Relaxed point defects in Be7H12F2 (P32)

Each is one defect in a periodic cell, named by the atoms that it adds and removes. Nearby atoms may have rearranged, and its site needn't be the most stable one. Unless it was free, the lattice is the bulk crystal's, which may come from another functional.

One H vacancy (Be42F12H71, charge +1), relaxed in r2SCAN:
125
Lattice="0 0 -9.3616 5.6706 -9.8217 0 -5.6706 -9.8217 0" pbc="T T T"
Be 2.784 -4.925 -9.342
Be 0.248 -11.861 -9.221
H -4.366 -9.284 -9.076
H -3.487 -13.499 -8.979
H 3.697 -11.948 -8.953
H -0.187 -10.38 -8.96
H 3.179 -7.739 -9.05
F 0.624 -14.891 -8.697
H -3.276 -11.225 -8.414
H 4.222 -9.698 -8.419
H -3.757 -7.109 -8.445
F -0.632 -4.166 -8.379
H -2.17 -15.331 -8.269
H 0.758 -12.461 -8.023
Be -3.947 -8.448 -7.989
H -0.099 -8.341 -8.011
Be -3.229 -12.565 -7.922
Be 4.104 -11.029 -7.946
Be 3.426 -6.907 -7.893
Be 0.055 -9.745 -7.679
Be 0.89 -13.854 -7.597
H -2.637 -8.794 -7.546
H -0.218 -1.446 -7.502
H -0.912 -16.9 -7.375
H 1.417 -9.826 -7.329
H 2.283 -13.9 -7.189
F -1.895 -12.715 -7.178
H -4.849 -8.615 -6.897
F 2.286 -7.067 -6.87
Be -0.565 -4.655 -6.946
H 1.399 -3.008 -6.941
H 3.254 -11.187 -6.826
H -0.901 -10.159 -6.733
H 0.638 -5.319 -6.674
H 0.046 -14.112 -6.473
H -1.658 -5.467 -6.542
Be 0.375 -2.18 -6.457
Be -0.297 -17.709 -6.382
Be -2.113 -9.4 -6.361
Be 2.109 -10.525 -6.264
Be 2.78 -14.696 -6.126
Be -1.182 -13.502 -6.06
H -0.595 -3.333 -6.029
H -2.918 -10.489 -5.862
H 4.58 -8.992 -5.933
Be 1.269 -6.387 -5.937
H 2.082 -15.879 -5.803
H -2.01 -14.648 -5.716
F 1.284 -11.636 -5.588
H 0.39 -7.411 -5.501
H 0.032 -16.864 -5.296
H 2.404 -9.512 -5.283
F -1.761 -8.347 -5.311
H 0.613 -1.449 -5.276
H 2.929 -13.813 -5.017
H -0.927 -12.657 -4.931
Be -3.873 -10.576 -4.807
Be 3.657 -8.986 -4.845
Be 1.151 -16.184 -4.729
H 1.733 -5.774 -4.746
Be -1.48 -3.396 -4.701
Be -2.825 -14.745 -4.555
Be 0.222 -11.906 -4.502
Be -0.618 -7.666 -4.528
H 3.881 -11.87 -4.394
H -4.412 -9.327 -4.362
H 3.329 -7.662 -4.445
H -3.476 -13.517 -4.232
H -0.393 -10.641 -4.162
F 0.609 -14.938 -4.001
H -1.188 -6.513 -3.912
H -3.776 -7.149 -3.777
H -3.292 -11.246 -3.715
H 4.224 -9.67 -3.724
F -0.671 -4.21 -3.712
H -2.048 -15.305 -3.508
H -0.006 -8.431 -3.477
H 0.847 -12.531 -3.375
Be 4.174 -11.018 -3.267
Be -3.962 -8.473 -3.295
Be -3.26 -12.572 -3.173
Be 3.568 -6.915 -3.236
Be 0.013 -9.798 -3.103
Be 0.928 -13.893 -2.918
H -2.622 -8.777 -2.89
Be -0.738 -5.571 -2.944
H -0.172 -1.399 -2.782
H -0.773 -16.915 -2.725
H 1.376 -9.907 -2.693
H 2.335 -14.004 -2.558
F -1.884 -12.68 -2.487
H 0.544 -5.828 -2.391
H 3.234 -11.262 -2.246
F 2.465 -7.213 -2.204
H 1.393 -3.012 -2.177
H -4.79 -8.618 -2.141
H -0.871 -10.091 -2.015
H 0.086 -14.06 -1.768
H -1.628 -5.639 -1.83
Be -0.252 -17.703 -1.668
Be 2.119 -10.584 -1.662
Be -2.129 -9.414 -1.724
Be 0.313 -2.21 -1.706
Be -2.83 -4.966 -1.483
Be -1.157 -13.455 -1.383
Be 1.311 -6.566 -1.446
H -0.631 -3.196 -1.274
H 2.024 -15.905 -1.156
H -2.91 -10.49 -1.198
H 4.568 -8.953 -1.24
H -1.948 -14.619 -1.033
F 1.319 -11.691 -0.93
H 0.602 -7.713 -0.85
H 2.421 -9.587 -0.658
H 0.006 -16.864 -0.554
F -1.713 -8.373 -0.614
H 0.596 -1.363 -0.594
H 3.027 -13.909 -0.38
H 1.623 -5.682 -0.356
H -0.945 -12.535 -0.273
Be 3.631 -9.009 -0.164
Be -3.877 -10.555 -0.149
Be -1.423 -3.365 -0.09
Be 1.149 -16.164 -0.046
Be -0.341 -8.32 -0.041

One H vacancy (Be42F12H71, charge -1), loosely relaxed in r2SCAN:
125
Lattice="0 0 -9.3616 5.6706 -9.8217 0 -5.6706 -9.8217 0" pbc="T T T"
Be 2.816 -4.93 -9.294
Be 0.226 -11.909 -9.154
Be -0.531 -7.649 -9.211
H 3.22 -7.708 -9.08
H -3.456 -13.54 -8.91
H 3.694 -11.929 -8.929
H -0.382 -10.65 -8.791
F 0.635 -14.949 -8.716
H -1.012 -6.45 -8.615
H -3.345 -11.28 -8.482
H 4.118 -9.689 -8.357
H -3.831 -7.155 -8.363
F -0.619 -4.132 -8.389
H -2.166 -15.367 -8.217
Be -3.932 -8.597 -8.164
H 0.044 -8.429 -8.156
H 0.834 -12.552 -8.028
Be -3.261 -12.542 -7.89
Be 4.123 -11.036 -7.907
Be 3.496 -6.957 -7.89
Be 0.004 -9.781 -7.736
Be 0.922 -13.929 -7.617
Be -0.658 -5.482 -7.643
H -2.622 -8.57 -7.47
H -0.204 -1.402 -7.482
H -0.841 -16.93 -7.404
H 1.38 -9.927 -7.366
H 2.316 -14.005 -7.228
F -1.894 -12.689 -7.147
H -4.829 -8.692 -6.975
H 0.62 -5.657 -7.043
H 1.395 -3.002 -6.881
H 3.24 -11.226 -6.811
F 2.4 -7.204 -6.834
H -0.873 -10.022 -6.656
H -1.601 -5.591 -6.567
H 0.054 -14.122 -6.489
Be -0.212 -17.761 -6.423
Be -2.12 -9.291 -6.373
Be 0.331 -2.182 -6.418
Be 2.089 -10.558 -6.288
Be -2.801 -4.948 -6.169
Be -1.167 -13.49 -6.062
Be 1.259 -6.492 -6.081
H -0.604 -3.163 -5.951
H -2.895 -10.417 -5.888
H 4.579 -8.971 -5.919
H 2.105 -15.897 -5.778
H -1.965 -14.639 -5.692
F 1.274 -11.653 -5.562
H 0.455 -7.507 -5.492
H 0.059 -16.891 -5.321
H 2.391 -9.533 -5.321
H 0.627 -1.343 -5.304
F -1.762 -8.314 -5.218
H 3.057 -13.858 -5.091
H 1.629 -5.622 -5.003
H -0.91 -12.665 -4.918
Be 3.632 -9.001 -4.858
Be -3.849 -10.532 -4.846
Be -1.387 -3.331 -4.764
Be 1.166 -16.207 -4.736
Be 2.792 -4.909 -4.609
Be 0.22 -11.901 -4.47
Be -0.569 -7.679 -4.502
H -4.373 -9.291 -4.377
H 3.234 -7.702 -4.43
H 3.73 -11.92 -4.266
H -3.467 -13.499 -4.204
H -0.388 -10.649 -4.095
F 0.595 -14.95 -4.023
H -1.038 -6.464 -3.925
H -3.25 -11.231 -3.763
H 4.178 -9.683 -3.73
H -3.793 -7.134 -3.731
F -0.619 -4.14 -3.708
H -2.174 -15.359 -3.546
H 0.836 -12.555 -3.352
H 0.015 -8.436 -3.438
Be -3.956 -8.478 -3.275
Be 4.136 -11.02 -3.237
Be 3.499 -6.958 -3.23
Be -3.255 -12.523 -3.149
Be -0.029 -9.794 -3.011
Be -0.66 -5.488 -2.961
Be 0.917 -13.924 -2.924
H -2.664 -8.795 -2.798
H -0.195 -1.384 -2.806
H -0.851 -16.974 -2.733
H 1.354 -9.918 -2.66
H 2.312 -14.039 -2.559
F -1.885 -12.709 -2.457
H 0.621 -5.663 -2.369
H 3.238 -11.184 -2.154
H -4.879 -8.675 -2.222
F 2.405 -7.214 -2.181
H 1.386 -2.914 -2.169
H -0.926 -10.062 -1.953
H -1.595 -5.593 -1.888
H 0.068 -14.117 -1.792
Be -0.261 -17.742 -1.655
Be 0.348 -2.063 -1.656
Be 2.077 -10.549 -1.597
Be -2.201 -9.363 -1.549
Be -2.804 -4.971 -1.484
Be -1.156 -13.502 -1.36
Be 1.283 -6.491 -1.412
H 4.542 -8.969 -1.214
H -0.578 -3.09 -1.244
H 2.112 -15.934 -1.102
H -2.922 -10.524 -1.143
H -1.934 -14.666 -1.009
F 1.286 -11.669 -0.884
H 0.528 -7.504 -0.791
H -0.009 -16.764 -0.677
H 2.374 -9.533 -0.621
F -1.689 -8.223 -0.644
H 0.553 -1.104 -0.623
H 3.073 -13.866 -0.423
H 1.656 -5.624 -0.342
H -0.908 -12.672 -0.224
Be -3.898 -10.313 -0.072
Be 3.615 -9.01 -0.139
Be -1.382 -3.313 -0.083
Be 1.179 -16.269 -0.035

One H vacancy (Be42F12H71, atomic moments summing to 0.4 μB), relaxed in r2SCAN:
125
Lattice="0 0 -9.3616 5.6706 -9.8217 0 -5.6706 -9.8217 0" pbc="T T T"
Be 2.806 -4.881 -9.3
Be 0.242 -11.903 -9.146
H 3.215 -7.686 -9.063
Be -0.641 -7.631 -9.138
H -3.42 -13.438 -8.954
H -4.37 -9.288 -9.036
H 3.749 -11.936 -8.912
H -0.379 -10.646 -8.787
F 0.588 -14.925 -8.702
F -0.603 -4.2 -8.469
H -3.257 -11.205 -8.364
H 4.178 -9.682 -8.395
H -3.796 -7.118 -8.407
H -1.218 -6.533 -8.387
H -2.201 -15.312 -8.203
H 0.015 -8.432 -8.145
H 0.842 -12.532 -8.007
Be -3.95 -8.455 -7.952
Be 4.137 -11.021 -7.895
Be 3.434 -6.903 -7.877
Be -3.237 -12.541 -7.848
Be 0.019 -9.787 -7.73
Be 0.917 -13.905 -7.597
Be -0.802 -5.439 -7.577
H -2.635 -8.765 -7.492
H -0.897 -16.89 -7.364
H 1.393 -9.909 -7.369
H -0.182 -1.343 -7.444
H 2.329 -14.05 -7.285
F -1.887 -12.703 -7.115
H -4.861 -8.631 -6.87
F 2.305 -7.131 -6.859
H 1.383 -2.988 -6.895
H 3.258 -11.178 -6.798
H 0.4 -5.585 -6.833
H -0.851 -10.065 -6.639
H 0.074 -14.123 -6.46
Be -0.288 -17.695 -6.363
Be 0.326 -2.172 -6.397
Be 2.088 -10.536 -6.277
Be -2.082 -9.367 -6.311
Be -2.777 -4.933 -6.198
Be -1.153 -13.507 -6.027
Be 1.192 -6.462 -6.026
H -0.62 -3.161 -5.999
H 4.557 -8.938 -5.886
H -2.886 -10.462 -5.829
H -3.435 -6.13 -5.779
H -1.951 -14.664 -5.67
F 1.276 -11.637 -5.561
H 0.454 -7.519 -5.442
H 0.082 -16.845 -5.297
H 2.375 -9.504 -5.307
H 0.634 -1.374 -5.255
F -1.768 -8.312 -5.241
H 3.032 -13.843 -5.119
H 1.622 -5.618 -4.953
H -0.897 -12.678 -4.887
Be -3.85 -10.553 -4.787
Be 3.608 -8.982 -4.82
Be -1.395 -3.346 -4.805
Be 1.225 -16.183 -4.746
Be 2.793 -4.906 -4.593
Be 0.233 -11.9 -4.462
Be -0.585 -7.672 -4.485
H -4.367 -9.292 -4.351
H 3.23 -7.677 -4.382
H -3.443 -13.465 -4.251
H 3.755 -11.923 -4.272
H -0.398 -10.653 -4.085
F 0.655 -14.928 -4.048
H -1.087 -6.491 -3.868
H -3.261 -11.217 -3.689
H 4.181 -9.677 -3.714
H -3.768 -7.128 -3.73
F -0.632 -4.157 -3.749
H -2.195 -15.326 -3.498
H 0.01 -8.438 -3.431
H 0.857 -12.531 -3.339
Be -3.937 -8.462 -3.266
Be -3.246 -12.548 -3.161
Be 4.138 -11.023 -3.234
Be 3.461 -6.922 -3.179
Be 0.016 -9.794 -3.032
Be -0.671 -5.477 -2.952
Be 0.942 -13.903 -2.934
H -2.621 -8.78 -2.817
H -0.182 -1.348 -2.774
H -0.862 -16.897 -2.691
H 1.392 -9.927 -2.687
H 2.337 -14.014 -2.57
F -1.887 -12.698 -2.441
H 0.624 -5.618 -2.385
H -4.838 -8.618 -2.17
H 1.381 -2.983 -2.197
H 3.26 -11.185 -2.135
F 2.368 -7.187 -2.128
H -0.841 -10.058 -1.928
H 0.078 -14.121 -1.811
H -1.583 -5.552 -1.841
Be -0.286 -17.703 -1.671
Be 0.315 -2.17 -1.716
Be 2.093 -10.549 -1.598
Be -2.081 -9.366 -1.623
Be -2.808 -4.933 -1.482
Be -1.139 -13.5 -1.361
Be 1.238 -6.43 -1.391
H -0.648 -3.137 -1.307
H 4.549 -8.95 -1.213
H 2.088 -15.894 -1.105
H -2.884 -10.46 -1.143
H -1.926 -14.658 -1.001
F 1.296 -11.658 -0.877
H 0.374 -7.363 -0.754
H 0.029 -16.87 -0.576
H 2.372 -9.521 -0.623
F -1.79 -8.294 -0.562
H 0.631 -1.366 -0.577
H 3.018 -13.832 -0.413
H 1.628 -5.559 -0.324
H -0.888 -12.671 -0.22
Be -3.851 -10.548 -0.105
Be 3.602 -8.988 -0.141
Be -1.403 -3.343 -0.104
Be 1.16 -16.177 -0.038
